Relaxed crystal structures

Sc2NiB6 (Pmma), relaxed in PBE:
{"group": "Pmma", "cell": {"a": 5.981, "b": 3.361, "c": 8.27}, "sites": [["Sc", "2a", 0, 0, 0], ["Sc", "2e", 0.25, 0, 0.6344], ["Ni", "2e", 0.25, 0, 0.2827], ["B", "2f", 0.25, 0.5, 0.0996], ["B", "2f", 0.25, 0.5, 0.8763], ["B", "4j", 0.0102, 0.5, 0.2183], ["B", "4j", 0.0933, 0.5, 0.4191]]}

Sc2NiB6 (P4/mbm), relaxed in PBE:
{"group": "P4/mbm", "cell": {"a": 7.133, "c": 3.369}, "sites": [["Sc", "4g", 0.3232, 0.8232, 0], ["Ni", "2a", 0, 0, 0], ["B", "4h", 0.0879, 0.5879, 0.5], ["B", "8j", 0.1745, 0.0396, 0.5]]}

Sc2NiB6 (P2/m), relaxed in PBE:
{"group": "P2/m", "cell": {"a": 5.612, "b": 3.361, "c": 8.919, "beta": 98.63}, "sites": [["Sc", "2m", 0.177, 0, 0.2011], ["Sc", "2m", 0.7318, 0, 0.4185], ["Ni", "2m", 0.3356, 0, 0.89], ["B", "2n", 0.1193, 0.5, 0.9523], ["B", "2n", 0.3961, 0.5, 0.0625], ["B", "2n", 0.8514, 0.5, 0.24], ["B", "2n", 0.5264, 0.5, 0.2455], ["B", "2n", 0.3942, 0.5, 0.4096], ["B", "2n", 0.0637, 0.5, 0.4071]]}

ScFeB4 (Cmmm), no spin, relaxed in PBE:
{"group": "Cmmm", "cell": {"a": 7.085, "b": 9.07, "c": 3.219}, "sites": [["Sc", "4i", 0, 0.2996, 0], ["Fe", "4g", 0.1775, 0, 0], ["B", "4j", 0, 0.0926, 0.5], ["B", "4h", 0.3763, 0, 0.5], ["B", "8q", 0.2237, 0.1579, 0.5]]}

Sc2NiB6 (Cmmm), relaxed in PBE:
{"group": "Cmmm", "cell": {"a": 5.963, "b": 16.636, "c": 3.355}, "sites": [["Sc", "4g", 0.2559, 0, 0], ["Sc", "4i", 0, 0.3165, 0], ["Ni", "4i", 0, 0.1416, 0], ["B", "4j", 0, 0.0527, 0.5], ["B", "4j", 0, 0.4375, 0.5], ["B", "8q", 0.2423, 0.1097, 0.5], ["B", "8q", 0.1573, 0.2096, 0.5]]}
